Relaxed crystal structures

Ti4Te5 (I4/mmm), relaxed in r2SCAN+rVV10:
{"group": "I4/mmm", "cell": {"a": 3.559, "c": 33.229}, "sites": [["Ti", "4e", 0, 0, 0.1186], ["Ti", "4e", 0, 0, 0.3319], ["Te", "2a", 0, 0, 0], ["Te", "4e", 0, 0, 0.2048], ["Te", "4e", 0, 0, 0.4169]]}

Ti4Te5 (C2/m), relaxed in r2SCAN+rVV10:
{"group": "C2/m", "cell": {"a": 15.082, "b": 3.876, "c": 15.164, "beta": 92.97}, "sites": [["Ti", "2a", 0, 0, 0], ["Ti", "2c", 0, 0, 0.5], ["Ti", "4i", 0.2072, 0, 0.6055], ["Ti", "4i", 0.2135, 0, 0.0816], ["Ti", "4i", 0.4169, 0, 0.6905], ["Te", "4i", 0.1562, 0, 0.9065], ["Te", "4i", 0.3652, 0, 0.5129], ["Te", "4i", 0.5761, 0, 0.1185], ["Te", "4i", 0.9549, 0, 0.3146], ["Te", "4i", 0.7807, 0, 0.7241]]}

Ti4Te5 (C2/m), no spin, relaxed in r2SCAN+rVV10:
{"group": "C2/m", "cell": {"a": 15.011, "b": 3.768, "c": 14.953, "beta": 92.17}, "sites": [["Ti", "2a", 0, 0, 0], ["Ti", "2c", 0, 0, 0.5], ["Ti", "4i", 0.2149, 0, 0.5974], ["Ti", "4i", 0.2075, 0, 0.0805], ["Ti", "4i", 0.422, 0, 0.6837], ["Te", "4i", 0.1576, 0, 0.9047], ["Te", "4i", 0.368, 0, 0.5102], ["Te", "4i", 0.5706, 0, 0.1224], ["Te", "4i", 0.9473, 0, 0.3159], ["Te", "4i", 0.7849, 0, 0.7203]]}

Ti4Te5 (C2/m), relaxed in r2SCAN+rVV10:
{"group": "C2/m", "cell": {"a": 14.66, "b": 3.914, "c": 15.322, "beta": 93.27}, "sites": [["Ti", "4i", 0.3946, 0, 0.196], ["Ti", "4i", 0.2028, 0, 0.5797], ["Ti", "4i", 0.1898, 0, 0.1163], ["Ti", "4i", 0.4048, 0, 0.7132], ["Te", "4i", 0.1765, 0, 0.9236], ["Te", "4i", 0.3789, 0, 0.5242], ["Te", "4i", 0.5567, 0, 0.1092], ["Te", "4i", 0.9601, 0, 0.3173], ["Te", "4i", 0.7655, 0, 0.7073]]}

Ti4Te5 (C2/c), relaxed in r2SCAN+rVV10:
{"group": "C2/c", "cell": {"a": 13.536, "b": 6.794, "c": 10.186, "beta": 113.78}, "sites": [["Ti", "8f", 0.7912, -0.0244, 0.081], ["Ti", "8f", 0.6094, 0.0184, 0.2306], ["Te", "8f", 0.9046, 0.3245, 0.0404], ["Te", "4e", 0, 0.8451, 0.25], ["Te", "8f", 0.8153, 0.8329, 0.8472]]}

Ti4Te5 (P63/mmc), relaxed in r2SCAN+rVV10:
{"group": "P6_3/mmc", "cell": {"a": 3.754, "c": 34.741}, "sites": [["Ti", "4e", 0, 0, 0.1983], ["Ti", "4e", 0, 0, 0.0946], ["Te", "2c", "1/3", "2/3", 0.25], ["Te", "4f", "1/3", "2/3", 0.1482], ["Te", "4f", "1/3", "2/3", 0.9531]]}

Ti4Te5 (P1), relaxed in r2SCAN+rVV10:
{"group": "P1", "cell": {"a": 5.652, "b": 6.843, "c": 6.856, "alpha": 80.35, "beta": 65.66, "gamma": 66.05}, "sites": [["Ti", "1a", 0, 0, 0], ["Ti", "1a", 0.1474, 0.4661, 0.201], ["Ti", "1a", 0.3182, 0.8385, 0.3611], ["Ti", "1a", 0.6989, 0.6384, 0.83], ["Te", "1a", 0.0408, 0.2335, 0.6008], ["Te", "1a", 0.2444, 0.6223, 0.7805], ["Te", "1a", 0.4662, 0.0533, 0.9817], ["Te", "1a", 0.6521, 0.4191, 0.2121], ["Te", "1a", 0.8018, 0.8507, 0.4142]]}

Ti4Te5 (C2/c), relaxed in r2SCAN+rVV10:
{"group": "I2/a", "cell": {"a": 17.191, "b": 6.977, "c": 7.541, "beta": 100.19}, "sites": [["Ti", "8f", 0.9064, 0.0054, 0.5919], ["Ti", "8f", 0.7977, -0.0124, 0.1897], ["Te", "8f", 0.9491, 0.3326, 0.791], ["Te", "8f", 0.8565, 0.8374, 0.8962], ["Te", "4e", 0.25, 0.6625, 0]]}

Ti4Te5 (P-1), relaxed in r2SCAN+rVV10:
{"group": "P-1", "cell": {"a": 6.974, "b": 7.671, "c": 10.184, "alpha": 70.04, "beta": 90.24, "gamma": 61.99}, "sites": [["Ti", "1a", 0, 0, 0], ["Ti", "1b", 0, 0, 0.5], ["Ti", "2i", 0.794, 0.3851, 0.6082], ["Ti", "2i", 0.834, 0.4122, 0.0956], ["Ti", "2i", 0.6251, 0.7936, 0.7053], ["Te", "2i", 0.2491, 0.1783, 0.0476], ["Te", "2i", 0.0465, 0.576, 0.6499], ["Te", "2i", 0.8227, 0.0176, 0.2456], ["Te", "2i", 0.4388, 0.8023, 0.4458], ["Te", "2i", 0.6185, 0.4117, 0.8546]]}

Ti4Te5 (C2/m), relaxed in r2SCAN+rVV10:
{"group": "C2/m", "cell": {"a": 15.005, "b": 3.844, "c": 46.935, "beta": 98.95}, "sites": [["Ti", "2a", 0, 0, 0], ["Ti", "4i", 0.6585, 0, 0.9903], ["Ti", "4i", 0.5474, 0, 0.0408], ["Ti", "4i", 0.9633, 0, 0.1137], ["Ti", "4i", 0.184, 0, 0.1421], ["Ti", "4i", 0.4048, 0, 0.169], ["Ti", "4i", 0.7993, 0, 0.245], ["Ti", "4i", 0.0205, 0, 0.2718], ["Ti", "4i", 0.2426, 0, 0.2991], ["Ti", "4i", 0.6351, 0, 0.3743], ["Ti", "4i", 0.8557, 0, 0.4016], ["Ti", "4i", 0.0773, 0, 0.4342], ["Ti", "2d", 0, 0.5, 0.5], ["Te", "4i", 0.1828, 0, 0.0342], ["Te", "4i", 0.9138, 0, 0.0504], ["Te", "4i", 0.5967, 0, 0.1024], ["Te", "4i", 0.3301, 0, 0.1117], ["Te", "4i", 0.0359, 0, 0.1713], ["Te", "4i", 0.7719, 0, 0.1813], ["Te", "4i", 0.4322, 0, 0.2326], ["Te", "4i", 0.1674, 0, 0.2419], ["Te", "4i", 0.8747, 0, 0.3024], ["Te", "4i", 0.6088, 0, 0.3112], ["Te", "4i", 0.2686, 0, 0.3624], ["Te", "4i", 0.0063, 0, 0.3744], ["Te", "4i", 0.7088, 0, 0.4318], ["Te", "4i", 0.4404, 0, 0.4408], ["Te", "4i", 0.13, 0, 0.4938]]}

Ti4Te5 (C2/c), relaxed in r2SCAN+rVV10:
{"group": "C2/c", "cell": {"a": 6.933, "b": 19.581, "c": 12.962, "beta": 90.25}, "sites": [["Ti", "4a", 0, 0, 0], ["Ti", "4e", 0, -0.0006, 0.25], ["Ti", "4e", 0, 0.2037, 0.25], ["Ti", "4e", 0, 0.396, 0.25], ["Ti", "8f", 0.0396, 0.2038, 0.0056], ["Ti", "8f", 0.0223, 0.398, -0.0053], ["Te", "8f", 0.3392, 0.0011, 0.1289], ["Te", "8f", 0.3447, 0.2011, 0.1388], ["Te", "8f", 0.3358, 0.3959, 0.1293], ["Te", "8f", 0.329, 0.6021, 0.1225], ["Te", "8f", 0.3232, 0.801, 0.1161]]}

Ti4Te5 (P-1), no spin, relaxed in r2SCAN+rVV10:
{"group": "P-1", "cell": {"a": 6.983, "b": 7.383, "c": 9.995, "alpha": 71.56, "beta": 90.15, "gamma": 61.73}, "sites": [["Ti", "1a", 0, 0, 0], ["Ti", "1b", 0, 0, 0.5], ["Ti", "2i", 0.803, 0.3921, 0.6082], ["Ti", "2i", 0.8385, 0.399, 0.0886], ["Ti", "2i", 0.6358, 0.7778, 0.7048], ["Te", "2i", 0.2561, 0.1757, 0.0466], ["Te", "2i", 0.0588, 0.5732, 0.6563], ["Te", "2i", 0.8152, 0.0104, 0.2474], ["Te", "2i", 0.4371, 0.8032, 0.4431], ["Te", "2i", 0.6133, 0.4031, 0.8533]]}

Ti4Te5 (C2/m), no spin, relaxed in r2SCAN+rVV10:
{"group": "C2/m", "cell": {"a": 14.373, "b": 3.823, "c": 47.309, "beta": 99.63}, "sites": [["Ti", "2a", 0, 0, 0], ["Ti", "4i", 0.6554, 0, 0.991], ["Ti", "4i", 0.5535, 0, 0.0436], ["Ti", "4i", 0.989, 0, 0.1122], ["Ti", "4i", 0.2037, 0, 0.1423], ["Ti", "4i", 0.411, 0, 0.1669], ["Ti", "4i", 0.8163, 0, 0.2463], ["Ti", "4i", 0.0291, 0, 0.2721], ["Ti", "4i", 0.2422, 0, 0.298], ["Ti", "4i", 0.6478, 0, 0.3774], ["Ti", "4i", 0.8526, 0, 0.4019], ["Ti", "4i", 0.0698, 0, 0.4333], ["Ti", "2d", 0, 0.5, 0.5], ["Te", "4i", 0.1859, 0, 0.0345], ["Te", "4i", 0.9156, 0, 0.0504], ["Te", "4i", 0.6234, 0, 0.1021], ["Te", "4i", 0.3475, 0, 0.1102], ["Te", "4i", 0.0492, 0, 0.1703], ["Te", "4i", 0.7815, 0, 0.1823], ["Te", "4i", 0.4472, 0, 0.2316], ["Te", "4i", 0.1765, 0, 0.2411], ["Te", "4i", 0.8821, 0, 0.3033], ["Te", "4i", 0.6109, 0, 0.3126], ["Te", "4i", 0.2765, 0, 0.3618], ["Te", "4i", 0.0098, 0, 0.3747], ["Te", "4i", 0.7105, 0, 0.4344], ["Te", "4i", 0.4336, 0, 0.4414], ["Te", "4i", 0.1329, 0, 0.4936]]}

Ti4Te5 (P21/m), relaxed in r2SCAN+rVV10:
{"group": "P2_1/m", "cell": {"a": 6.918, "b": 3.842, "c": 32.698, "beta": 91.25}, "sites": [["Ti", "2e", 0.1952, 0.25, 0.4984], ["Ti", "2e", 0.2096, 0.25, 0.8024], ["Ti", "2e", 0.1986, 0.25, 0.2013], ["Ti", "2e", 0.2496, 0.25, 0.0989], ["Ti", "2e", 0.2581, 0.25, 0.7008], ["Ti", "2e", 0.2991, 0.25, -0.0011], ["Ti", "2e", 0.2961, 0.25, 0.397], ["Ti", "2e", 0.3059, 0.25, 0.6005], ["Te", "2e", 0.5783, 0.25, 0.2444], ["Te", "2e", 0.5878, 0.25, 0.846], ["Te", "2e", 0.5779, 0.25, 0.4564], ["Te", "2e", 0.5925, 0.25, 0.0561], ["Te", "2e", 0.5987, 0.25, 0.6578], ["Te", "2e", 0.9077, 0.25, 0.1433], ["Te", "2e", 0.9167, 0.25, 0.7444], ["Te", "2e", 0.9077, 0.25, 0.3538], ["Te", "2e", 0.9251, 0.25, 0.5588], ["Te", "2e", 0.9161, 0.25, 0.9554]]}
